Relaxed structures from a DFT study of interstitial H near the interface of SiO2 on Si0.5Ge0.5(001) strained to Si

They can include metastable forms and reference structures, such as a clean host or a free molecule. Learned potentials proposed many of the starting structures, and made any amorphous part.

A periodic cell (Ge88H13O138Si178, net moment 1 μB), relaxed in HSE06:
417
Lattice="10.8886 10.8886 0 -10.8886 10.8886 0 0.5626 0.159 30.5215" pbc="T T T"
O -8.01 8.156 0.159
O 2.863 8.154 0.159
O -2.526 2.669 0.295
O -2.501 13.552 0.27
Si 1.698 7.073 0.603
Si -6.936 9.313 0.641
Si -6.5 15.013 0.638
Si 4.412 15.034 0.639
Si 1.723 17.961 0.616
Si 3.938 9.308 0.652
Si -9.57 12.09 0.69
Si 1.332 12.09 0.719
Si -3.377 7.33 0.785
Si -1.733 9.085 0.753
Si -3.588 12.413 0.76
Si 7.285 12.419 0.8
Si -3.382 18.218 0.791
Si -1.742 19.972 0.765
Si -1.464 3.78 0.893
Si -1.424 14.651 0.867
Si 2.811 5.39 1.881
Si 2.831 16.285 1.892
Si -2.591 5.488 2.047
Ge -5.258 8.216 1.954
Ge 0.137 8.211 1.98
Ge 5.624 8.212 1.959
Si -8.076 10.865 2.008
Si 2.815 10.857 2.033
Ge -5.176 13.65 2.039
Si -2.568 16.366 2.016
Ge 0.141 19.099 1.975
Si -2.589 10.809 2.116
Si 8.295 10.806 2.134
Ge 5.706 13.665 2.064
Ge 0.121 2.613 2.165
Ge 0.129 13.496 2.186
Ge -6.673 6.768 3.326
Ge 4.205 6.759 3.321
Si 1.539 4.069 3.387
Si -9.397 9.541 3.428
Si 1.488 9.534 3.441
Ge -6.676 12.266 3.366
Ge 4.211 12.269 3.382
Si 1.549 14.961 3.393
Ge -1.173 17.67 3.444
Si -3.891 4.145 3.489
Ge -1.176 6.787 3.451
Si -3.998 9.55 3.476
Si 6.883 9.544 3.488
Si -3.88 15.025 3.461
Ge -1.26 12.145 3.568
Ge 9.633 12.152 3.566
Ge 0.181 5.382 4.848
Si -8.014 8.174 4.752
Si -2.583 8.196 4.8
Si 2.873 8.167 4.758
Si -8.003 13.65 4.794
Si 2.884 13.651 4.807
Ge -5.326 16.313 4.828
Ge 0.185 16.272 4.849
Ge 5.554 16.322 4.845
Si -2.583 19.076 4.803
Si -2.572 2.76 4.857
Ge 0.149 10.798 4.934
Ge -5.349 10.891 4.862
Ge 5.54 10.893 4.875
Si -2.573 13.645 4.852
Ge 0.154 21.69 4.928
Si -1.228 4.07 6.247
Ge -3.915 6.825 6.219
Ge 1.567 6.801 6.22
Si -6.73 9.514 6.209
Si 4.153 9.513 6.216
Ge -9.339 12.264 6.225
Ge -3.927 12.273 6.246
Ge 1.545 12.263 6.23
Si -6.697 14.976 6.231
Si -1.226 14.953 6.245
Si 4.189 14.98 6.241
Ge -3.915 17.702 6.224
Ge 1.572 17.695 6.217
Si -1.281 9.488 6.274
Ge 6.965 12.278 6.253
Si -1.277 20.378 6.27
Si -2.585 5.416 7.607
Si 2.874 5.42 7.648
Ge -5.315 8.215 7.622
Ge 0.14 8.164 7.633
Ge 5.571 8.212 7.625
Si -8.039 10.852 7.622
Si -2.598 10.865 7.648
Si 2.843 10.853 7.63
Si 8.296 10.87 7.649
Ge -5.309 13.66 7.644
Si -2.579 16.292 7.616
Ge 0.147 19.057 7.631
Ge 0.152 2.744 7.652
Ge 0.15 13.629 7.659
Ge 5.583 13.669 7.651
Si 2.875 16.315 7.654
Si 1.54 4.08 9.041
Ge -1.255 6.776 9.025
Si -3.944 9.545 9.042
Si 1.502 9.527 9.029
Si 6.945 9.551 9.038
Ge -6.71 12.252 9.008
Ge 4.177 12.26 9.007
Si -3.906 14.979 9.039
Si 1.544 14.969 9.041
Si 6.984 15.002 9.04
Ge -1.241 17.662 9.024
Si 1.516 20.417 9.027
Ge 4.197 6.82 9.059
Ge -1.261 12.244 9.065
Ge 9.632 12.255 9.065
Ge 4.208 17.713 9.06
Si 2.876 2.746 10.433
Ge 0.133 5.391 10.433
Si -2.6 8.177 10.396
Si 2.836 8.22 10.445
Si 8.296 8.18 10.381
Ge -5.336 10.894 10.434
Ge 5.553 10.907 10.431
Si 2.881 13.643 10.442
Ge -5.282 16.31 10.449
Ge 0.153 16.281 10.439
Si 2.855 19.112 10.447
Ge 0.135 10.845 10.465
Si -2.596 13.648 10.465
Si 8.3 13.678 10.458
Ge 5.613 16.324 10.466
Ge 0.151 21.744 10.452
Si 4.21 4.08 11.832
Ge 1.508 6.793 11.827
Si -1.302 9.495 11.809
Si 9.605 9.502 11.78
Si -6.727 9.593 11.85
Si 4.151 9.597 11.828
Ge -9.325 12.249 11.849
Ge 1.557 12.248 11.84
Ge 6.904 12.333 11.842
Si 4.218 14.979 11.848
Ge -3.889 17.711 11.843
Ge 1.552 17.675 11.831
Si -1.231 4.088 11.877
Ge -3.885 6.831 11.879
Ge -3.984 12.289 11.863
Si -1.23 14.967 11.852
Si 8.235 10.856 13.105
Si 2.871 5.408 13.204
Ge 0.056 8.137 13.213
Ge -5.316 8.27 13.205
Ge 5.561 8.257 13.154
Si -2.676 10.812 13.171
Ge 0.169 13.624 13.236
Si -2.546 16.316 13.246
Ge 0.087 19.032 13.172
Ge 0.177 2.736 13.251
Si -2.544 5.435 13.29
Si -8.019 10.906 13.328
Si 2.859 10.902 13.315
Ge -5.353 13.679 13.339
Si 2.915 16.311 13.25
Ge 5.545 13.701 13.362
Ge 4.191 6.87 14.538
Ge 9.612 12.141 14.488
Ge -1.292 12.155 14.484
Si 1.466 20.347 14.546
Si 1.591 4.079 14.642
Si 1.445 9.477 14.553
Si 6.905 9.606 14.555
Si 1.581 14.966 14.626
Ge 4.261 17.753 14.625
Si -3.991 9.573 14.682
Si -3.883 15.033 14.663
Si 7.018 15.042 14.724
Ge -1.231 17.686 14.692
Ge -1.258 6.806 14.772
Ge -6.725 12.308 14.838
Ge 4.151 12.308 14.817
Si 2.788 8.183 15.947
Si 8.293 8.329 15.909
Si 10.946 10.734 15.859
Si 0.028 10.753 15.863
Si -2.525 13.58 15.918
Si 8.38 13.554 15.938
Ge 5.745 5.7 15.964
Ge 0.239 16.295 16.046
Si 2.808 19.081 15.972
Ge 0.243 5.391 16.075
Ge -5.074 5.712 16.108
Si -2.649 8.266 16.092
Ge 5.629 10.896 16.122
Si 3.018 3.023 16.238
Ge -5.267 10.934 16.215
Si 2.985 13.898 16.218
O 1.085 0.9 16.574
O 1.036 11.829 16.573
Si -0.809 3.611 17.228
Si -0.852 14.556 17.215
Si 4.002 9.61 17.312
Si 9.428 9.758 17.332
Si 4.221 15.497 17.348
Si 4.242 4.646 17.356
Si 1.82 6.601 17.38
Ge 6.87 7.256 17.407
Si -6.899 9.615 17.378
Si -1.481 9.797 17.373
Si -3.56 12.15 17.44
Si 7.317 12.059 17.376
Si 1.823 17.477 17.364
Si 0.806 2.009 17.721
O 2.291 2.672 17.717
Si 0.756 12.942 17.719
O 2.252 13.585 17.706
Ge -3.949 7.168 17.771
O 3.072 5.676 17.894
O 8.412 10.938 17.876
O -2.475 11.003 17.914
O 3.063 16.54 17.886
H 3.092 10.571 17.999
H -7.821 10.551 18.077
H -1.362 14.997 18.526
H -1.259 4.018 18.57
O 5.005 14.87 18.63
O -5.821 14.97 18.64
O -0.933 19.812 18.641
O 1.084 7.237 18.685
O -0.923 8.981 18.685
O 6.798 12.909 18.667
O -3.971 13.087 18.719
O 1.078 18.082 18.674
Si 5.382 8.539 18.813
Si -5.539 8.541 18.898
O 0.289 12.142 19.043
O 0.361 1.214 19.059
O -3.354 4.469 19.425
Si -0.269 7.693 19.43
Si 6.313 14.282 19.365
Si -4.525 14.437 19.436
Si -0.238 18.587 19.446
O -1.3 6.43 19.466
O -3.381 15.592 19.576
O -1.27 17.342 19.627
Si -2.875 6.016 19.656
O -4.903 9.822 19.726
O 5.995 9.818 19.662
H 7.291 7.198 20.024
O 4.805 7.509 19.95
O -6.109 7.527 20.062
Si -2.723 16.936 20.234
Si 0.104 1.289 20.648
Si 0.034 12.148 20.633
O 0.146 8.167 20.919
O 5.845 13.932 20.854
O -5.018 14.052 20.914
O 0.268 19.13 20.88
O -1.547 12.098 21.026
O 9.411 12.129 21.029
O 0.74 2.677 21.135
O -3.132 6.304 21.246
Si -5.218 10.411 21.205
Si 5.739 10.358 21.175
O 0.705 10.794 21.232
O -6.192 11.694 21.192
O 0.687 13.506 21.173
O -10.107 10.856 21.312
O 4.695 11.587 21.29
O 3.276 13.763 21.528
Si 4.762 7.585 21.571
O -7.581 13.854 21.567
Si -6.293 7.687 21.667
O 7.125 10.917 21.748
Si 4.742 13.15 21.727
Si -6.125 13.216 21.738
O -3.83 10.896 21.844
O -2.586 16.753 21.842
O 1.699 5.006 21.927
Si 0.051 9.461 21.883
O 1.672 15.838 21.878
Si 0.122 20.379 21.888
O 3.251 7.23 22.009
O 5.16 9.095 22.017
O -5.949 9.229 22.045
O 3.078 18.162 22.026
Si 1.833 3.384 22.078
O 9.422 9.738 22.095
Si -2.286 11.171 22.14
Si 8.659 11.162 22.098
Si 1.817 14.218 22.065
O 5.79 6.536 22.239
O -1.517 9.749 22.173
O -5.316 6.725 22.51
Si -3.84 6.102 22.693
Si 2.47 6.093 22.84
Si 2.362 16.953 22.821
Si -3.765 16.843 22.947
O -3.916 4.541 23.139
O 0.799 9.172 23.275
O -5.636 13.261 23.28
O 5.254 13.355 23.251
O 0.803 20.044 23.304
O -3.992 15.35 23.492
O 1.505 2.86 23.566
O 8.754 11.811 23.563
O -2.177 11.898 23.571
O 1.53 13.723 23.571
O 3.5 16.137 23.628
O 3.584 5.251 23.66
O 1.479 6.75 23.922
O -3.096 6.918 23.878
O 1.332 17.555 23.901
Si 6.217 14.349 24.091
O -3.363 17.83 24.16
H 1.838 3.32 24.34
H 1.967 14.138 24.319
Si -4.787 14.199 24.284
Si 0.636 18.908 24.438
Si 0.729 8.075 24.452
O -0.913 18.586 24.675
O -0.787 7.692 24.785
O 7.234 13.426 24.938
Si 8.116 12.074 25.012
Si -2.774 12.024 25.058
O -3.779 13.281 25.137
Si 3.879 5.052 25.224
Si -2.227 7.157 25.221
O 5.334 15.178 25.163
Si 3.939 15.974 25.16
O -5.774 14.926 25.331
Si -2.288 18.108 25.332
O -3.58 10.664 25.43
O 7.227 10.783 25.463
O 2.562 4.321 25.828
O 1.419 8.658 25.772
O 2.747 15.085 25.813
O 4.09 17.417 25.848
O 1.287 19.414 25.812
O 4.174 6.485 25.887
O -2.084 5.742 26.009
O -1.527 12.304 26.045
O 9.345 12.321 26.028
O -2.077 16.708 26.123
O -2.879 8.262 26.223
O -5.397 8.772 26.229
O 5.53 8.773 26.241
O 8.08 8.404 26.312
H -8.135 10.538 26.273
H 2.909 10.594 26.422
Si -3.944 9.466 26.454
Si 6.943 9.549 26.482
O 0.778 2.636 26.726
O 0.801 13.54 26.678
Si -6.323 7.632 26.928
Si 4.628 7.618 26.949
Si 2.112 20.271 26.908
Si 2.212 9.419 26.954
Si 2.031 3.556 27.15
Si 2.071 14.428 27.122
Si -0.723 2.197 27.179
Si -0.686 13.09 27.169
O -1.509 3.575 27.538
Si -1.871 5.159 27.503
O -7.63 8.385 27.515
O 3.311 8.354 27.538
O -1.466 14.471 27.538
Si -1.842 16.052 27.577
O -7.667 13.542 27.75
O 3.179 13.497 27.827
O -3.947 10.141 27.936
O 5.347 15.042 27.934
O 6.927 10.185 27.971
O -5.478 15.038 27.971
O -5.477 6.827 28.06
O 5.49 6.83 28.081
O 1.158 9.912 28.083
O 1.672 15.623 28.118
O 1.098 20.807 28.054
O 1.651 4.689 28.218
O -0.648 6.005 28.178
O -3.245 5.382 28.318
O -5.468 12.335 28.283
O 5.42 12.356 28.299
O -0.631 16.898 28.264
O -0.481 12.027 28.38
O 10.339 12.018 28.389
O -3.2 16.233 28.424
Si -6.257 13.723 28.515
Si 4.608 13.727 28.536
Si 6.064 16.339 28.612
Si -4.786 16.334 28.662
Si -4.691 11.104 29.005
Si 6.175 11.128 29.041
Si 0.599 5.525 29.101
Si 0.18 10.719 29.087
Si 11.026 10.715 29.08
Si 0.655 16.388 29.103
O -0.936 9.705 29.693
O 9.925 9.698 29.703
O 1.43 6.724 29.794
O -5.751 10.208 29.839
O 1.486 17.578 29.806
H -3.102 7.237 29.88
O 5.103 10.226 29.853
H -3.117 18.157 29.883
O -3.595 11.787 29.97
O 7.261 11.797 30.019
O -6.487 14.046 30.09
O 4.413 14.058 30.109
H 2.462 2.231 30.192
O -0.021 4.529 30.189
H 2.486 13.124 30.233
O 0.086 15.338 30.175
O 5.814 16.255 30.218
O -5.092 16.262 30.255
O -9.929 11.177 30.388
O 0.978 11.18 30.409

A periodic cell (Ge88H13O138Si178, charge -1), relaxed in HSE06:
417
Lattice="10.8886 10.8886 0 -10.8886 10.8886 0 0.5626 0.159 30.5215" pbc="T T T"
O -8.006 8.155 0.158
O 2.864 8.153 0.156
O -2.528 2.668 0.295
O -2.498 13.551 0.268
Si 1.699 7.071 0.6
Si -6.932 9.312 0.642
Si -6.498 15.009 0.632
Si 4.414 15.03 0.638
Si 1.728 17.959 0.619
Si 3.939 9.306 0.65
Si -9.569 12.089 0.687
Si 1.333 12.087 0.72
Si -3.376 7.327 0.786
Si -1.73 9.082 0.752
Si -3.586 12.411 0.757
Si 7.285 12.416 0.802
Si -3.38 18.217 0.792
Si -1.739 19.97 0.765
Si -1.469 3.78 0.897
Si -1.421 14.647 0.87
Si 2.812 5.387 1.876
Si 2.834 16.283 1.893
Ge -5.256 8.214 1.955
Ge 0.139 8.208 1.98
Ge 5.625 8.211 1.959
Si -8.075 10.864 2.007
Si 2.815 10.854 2.033
Ge -5.175 13.647 2.036
Si -2.566 16.364 2.016
Ge 0.144 19.097 1.976
Si -2.595 5.486 2.052
Si -2.587 10.808 2.114
Si 8.297 10.804 2.134
Ge 5.705 13.662 2.066
Ge 0.12 2.609 2.163
Ge 0.13 13.492 2.19
Ge -6.672 6.768 3.328
Ge 4.204 6.757 3.319
Si 1.539 4.067 3.384
Si -9.396 9.542 3.429
Si 1.488 9.532 3.442
Ge -6.675 12.266 3.366
Ge 4.209 12.266 3.384
Si 1.55 14.96 3.394
Ge -1.173 17.669 3.445
Si -3.895 4.144 3.492
Ge -1.176 6.786 3.453
Si 6.884 9.543 3.489
Si -3.997 9.551 3.475
Si -3.88 15.024 3.459
Ge -1.26 12.141 3.57
Ge 9.632 12.151 3.567
Ge 0.182 5.381 4.848
Si -8.014 8.174 4.753
Si -2.583 8.198 4.8
Si 2.873 8.165 4.758
Si -8.003 13.65 4.793
Si 2.883 13.651 4.809
Ge -5.325 16.313 4.828
Ge 5.552 16.323 4.848
Si -2.583 19.076 4.804
Si -2.573 2.759 4.859
Ge 0.149 10.796 4.936
Ge -5.348 10.891 4.862
Ge 5.54 10.892 4.877
Si -2.574 13.645 4.852
Ge 0.186 16.272 4.851
Ge 0.154 21.69 4.929
Si -1.229 4.07 6.248
Ge -3.916 6.828 6.22
Ge 1.567 6.801 6.221
Si -6.729 9.515 6.21
Si 4.153 9.512 6.217
Ge -9.339 12.266 6.226
Ge -3.927 12.274 6.248
Ge 1.543 12.264 6.231
Si -6.697 14.976 6.231
Si -1.226 14.953 6.246
Si 4.187 14.981 6.244
Ge -3.916 17.703 6.225
Ge 1.572 17.696 6.22
Si -1.282 9.488 6.276
Ge 6.963 12.279 6.256
Si -1.277 20.379 6.272
Si -2.586 5.419 7.607
Si 2.875 5.422 7.649
Ge -5.315 8.216 7.625
Ge 0.139 8.164 7.635
Ge 5.569 8.213 7.628
Si -8.038 10.854 7.622
Si 2.842 10.855 7.63
Ge -5.31 13.661 7.645
Si -2.58 16.293 7.617
Ge 0.145 19.057 7.635
Ge 0.151 2.746 7.654
Si -2.597 10.867 7.651
Si 8.296 10.87 7.651
Ge 0.149 13.63 7.662
Ge 5.581 13.671 7.654
Si 2.874 16.316 7.657
Si -3.904 4.118 9.041
Si 1.539 4.083 9.042
Ge -1.256 6.776 9.028
Si -3.945 9.548 9.045
Si 1.499 9.53 9.029
Si 6.944 9.552 9.041
Ge -6.712 12.253 9.009
Ge 4.175 12.262 9.01
Si -3.908 14.983 9.041
Si 1.541 14.971 9.046
Ge -1.244 17.663 9.028
Si 1.516 20.42 9.027
Ge 4.197 6.821 9.063
Ge -1.263 12.247 9.07
Ge 9.632 12.258 9.067
Ge 4.207 17.714 9.063
Si 2.876 2.75 10.434
Ge 0.134 5.395 10.437
Si -2.599 8.181 10.4
Si 2.833 8.225 10.444
Si 8.291 8.18 10.386
Ge -5.336 10.898 10.437
Ge 5.552 10.911 10.434
Si 2.878 13.644 10.446
Ge 0.148 16.282 10.444
Si 2.853 19.114 10.449
Ge 0.135 10.848 10.469
Si -2.598 13.652 10.469
Si 8.299 13.683 10.459
Ge -5.28 16.315 10.454
Ge 5.612 16.326 10.471
Ge 0.152 21.746 10.453
Si 4.208 4.083 11.833
Ge 1.509 6.798 11.829
Si -1.302 9.499 11.815
Si 9.605 9.506 11.779
Si 4.147 9.601 11.827
Ge 1.553 12.253 11.849
Ge 6.907 12.336 11.843
Ge 1.546 17.681 11.832
Si -1.226 4.087 11.881
Ge -3.885 6.834 11.883
Si -6.729 9.596 11.852
Ge -9.325 12.253 11.851
Ge -3.989 12.298 11.867
Si -1.242 14.977 11.861
Si 4.217 14.979 11.853
Ge -3.893 17.716 11.854
Si 8.232 10.856 13.104
Si 2.88 5.421 13.203
Ge 0.061 8.144 13.219
Ge -5.317 8.274 13.207
Ge 5.549 8.265 13.157
Si -2.679 10.82 13.173
Ge 0.159 13.631 13.239
Si 2.909 16.313 13.249
Ge 0.077 19.029 13.175
Ge 0.181 2.736 13.261
Si -2.541 5.436 13.292
Si -8.02 10.909 13.332
Si 2.858 10.906 13.32
Ge -5.35 13.693 13.346
Si -2.553 16.322 13.267
Ge 5.542 13.698 13.367
Ge 4.204 6.86 14.549
Ge 9.615 12.133 14.49
Ge -1.307 12.169 14.494
Si 1.458 20.35 14.541
Si 1.604 4.086 14.639
Si 1.449 9.481 14.566
Si 6.911 9.603 14.551
Si 1.568 14.978 14.629
Ge 4.258 17.756 14.623
Si -3.994 9.581 14.684
Si 7.023 15.039 14.722
Si -3.919 15.068 14.689
Ge -1.265 17.729 14.709
Ge -1.252 6.805 14.774
Ge -6.726 12.319 14.837
Ge 4.153 12.303 14.83
Si 2.807 8.19 15.948
Si 0.024 10.765 15.861
Si 8.381 13.549 15.937
Si -2.545 13.604 15.921
Si 0.044 21.602 15.87
Ge 5.799 5.8 16.004
Si 8.198 8.298 15.953
Ge 0.217 16.317 16.036
Si 2.802 19.084 15.966
Ge 0.253 5.393 16.077
Ge -5.074 5.711 16.101
Si -2.647 8.27 16.088
Ge 5.628 10.877 16.123
Si 3.043 3.049 16.242
Ge -5.267 10.946 16.219
Si 2.975 13.902 16.214
O 1.08 0.876 16.583
O 1.025 11.846 16.57
Si -0.801 3.605 17.218
Si -0.869 14.58 17.215
Si 4.287 4.685 17.343
Si 4.064 9.548 17.345
Si 9.394 9.725 17.32
Si 4.216 15.499 17.339
Si 1.836 6.607 17.377
Si -6.901 9.617 17.371
Si -1.482 9.805 17.371
Si 7.316 12.047 17.369
Si 1.815 17.479 17.357
Si -3.559 12.165 17.452
Ge 7.164 7.006 17.622
Si 0.818 2.003 17.713
O 2.3 2.669 17.702
Si 0.741 12.962 17.713
O 2.24 13.6 17.704
Ge -3.95 7.17 17.765
O 3.076 5.671 17.894
O 8.429 10.949 17.874
O -2.478 11.007 17.915
O 3.062 16.546 17.875
H 3.153 10.502 18.045
H -7.822 10.549 18.078
H -1.379 15.022 18.525
H -1.246 4.01 18.564
O 5.003 14.873 18.62
O -5.781 14.997 18.632
O -0.948 19.79 18.635
O 1.087 7.238 18.682
O -0.924 8.982 18.68
O 6.793 12.905 18.656
O -3.966 13.088 18.742
O 1.081 18.084 18.671
Si 5.529 8.442 18.757
Si -5.543 8.54 18.89
O 0.273 12.155 19.036
O 0.385 1.23 19.069
O -3.355 4.465 19.411
Si -0.269 7.691 19.42
Si 6.311 14.279 19.351
O -1.301 6.428 19.455
Si -4.519 14.44 19.466
Si -0.229 18.589 19.458
Si -2.874 6.011 19.643
O 6.048 9.778 19.631
O -4.913 9.819 19.729
O -3.357 15.547 19.71
O -1.214 17.332 19.735
O 4.858 7.473 19.926
O -6.108 7.52 20.055
H 7.339 7.236 20.226
Si -2.7 16.939 20.28
Si 0.097 1.311 20.649
Si 0.023 12.149 20.624
O 5.842 13.935 20.842
O 0.132 8.163 20.917
O -5.077 14.025 20.916
O 0.323 19.181 20.86
O -1.557 12.102 21.024
O 9.401 12.127 21.012
O 0.694 2.714 21.144
Si 5.76 10.329 21.124
O -3.125 6.288 21.239
Si -5.229 10.401 21.209
O 0.688 10.79 21.218
O 4.717 11.567 21.24
O -6.227 11.664 21.214
O 0.684 13.497 21.178
O -10.099 10.901 21.345
Si 4.797 7.567 21.536
O 3.279 13.731 21.524
O -7.628 13.815 21.607
Si -6.288 7.671 21.66
O 7.127 10.907 21.737
Si 4.752 13.12 21.702
O -3.845 10.905 21.843
Si -6.163 13.19 21.752
O 1.704 5.022 21.91
Si 0.035 9.461 21.872
O 1.687 15.82 21.869
O -2.549 16.719 21.901
Si 0.142 20.404 21.886
O 3.278 7.223 21.983
O 5.179 9.081 21.988
O 3.083 18.151 22.021
Si 1.796 3.401 22.088
O -5.936 9.206 22.053
O 9.437 9.739 22.086
Si -2.299 11.176 22.134
Si 8.658 11.154 22.081
Si 1.826 14.2 22.06
O -1.533 9.752 22.166
O 5.8 6.52 22.254
O -5.314 6.699 22.499
Si -3.837 6.082 22.682
Si 2.488 6.104 22.818
Si 2.361 16.944 22.811
Si -3.757 16.824 22.96
O -3.913 4.523 23.134
O 5.265 13.323 23.229
O 0.779 9.182 23.269
O -5.656 13.236 23.29
O 0.81 20.052 23.307
O 8.756 11.804 23.549
O -4.013 15.334 23.515
O 1.431 2.915 23.582
O -2.187 11.9 23.569
O 1.54 13.715 23.57
O 3.495 16.132 23.629
O 3.579 5.244 23.654
O 1.498 6.767 23.901
O -3.096 6.9 23.871
O 1.32 17.55 23.881
Si 6.216 14.323 24.074
O -3.379 17.811 24.189
H 1.783 3.372 24.349
H 1.979 14.134 24.313
Si -4.81 14.18 24.29
Si 0.729 8.075 24.437
Si 0.632 18.903 24.425
O -0.919 18.592 24.667
O -0.782 7.67 24.775
O 7.232 13.409 24.932
Si 8.123 12.063 24.998
Si -2.78 12.021 25.056
O -3.801 13.264 25.148
O 5.326 15.146 25.148
Si 3.87 5.049 25.216
Si -2.225 7.143 25.21
Si 3.943 15.961 25.154
O -5.806 14.898 25.339
Si -2.285 18.101 25.334
O -3.571 10.651 25.43
O 7.243 10.769 25.461
O 2.543 4.345 25.835
O 1.411 8.661 25.763
O 2.746 15.084 25.815
O 4.11 17.4 25.847
O 1.288 19.39 25.806
O 4.185 6.481 25.876
O -2.084 5.729 26.004
O -1.531 12.31 26.04
O 9.354 12.318 26.014
O -2.051 16.703 26.126
O -2.875 8.248 26.216
O -5.392 8.764 26.229
O 5.537 8.772 26.244
O 8.087 8.392 26.326
H -8.136 10.518 26.262
H 2.911 10.589 26.415
Si -3.936 9.454 26.452
Si 6.953 9.541 26.483
O 0.785 2.631 26.727
O 0.802 13.536 26.68
Si -6.315 7.621 26.925
Si 4.632 7.612 26.94
Si 2.211 9.413 26.944
Si 2.111 20.251 26.898
Si 2.033 3.556 27.15
Si 2.072 14.423 27.122
Si -0.718 2.188 27.17
Si -0.687 13.087 27.167
O -1.505 3.565 27.535
Si -1.867 5.149 27.497
O 3.309 8.345 27.524
O -7.628 8.369 27.507
O -1.462 14.468 27.548
Si -1.832 16.05 27.581
O -7.655 13.545 27.735
O 3.183 13.492 27.824
O -3.941 10.131 27.934
O 5.352 15.038 27.931
O 6.934 10.184 27.971
O -5.458 15.03 27.968
O 1.1 20.791 28.046
O -5.469 6.823 28.062
O 5.487 6.824 28.078
O 1.161 9.906 28.078
O 1.677 15.615 28.123
O 1.653 4.671 28.238
O -0.64 5.996 28.166
O -3.238 5.373 28.318
O -5.464 12.326 28.278
O 5.424 12.353 28.296
O -0.625 16.895 28.275
O -0.484 12.018 28.373
O 10.341 12.005 28.377
O -3.193 16.24 28.422
Si -6.248 13.72 28.506
Si 4.612 13.723 28.533
Si 6.071 16.333 28.612
Si -4.78 16.332 28.659
Si -4.685 11.098 29.001
Si 6.178 11.125 29.04
Si 0.599 5.521 29.103
Si 0.183 10.713 29.082
Si 11.032 10.706 29.072
Si 0.663 16.383 29.11
O -0.931 9.699 29.691
O 9.931 9.693 29.703
O 1.43 6.723 29.79
O -5.746 10.204 29.838
O 5.105 10.223 29.85
O 1.495 17.573 29.807
H -3.101 7.233 29.88
H -3.115 18.158 29.883
O -3.59 11.784 29.964
O 7.261 11.795 30.019
O -6.482 14.043 30.08
O 4.415 14.056 30.106
H 2.465 2.236 30.193
O -0.032 4.539 30.195
H 2.488 13.124 30.236
O 0.097 15.333 30.183
O 5.82 16.249 30.217
O -5.089 16.259 30.252
O -9.917 11.175 30.373
O 0.98 11.18 30.402
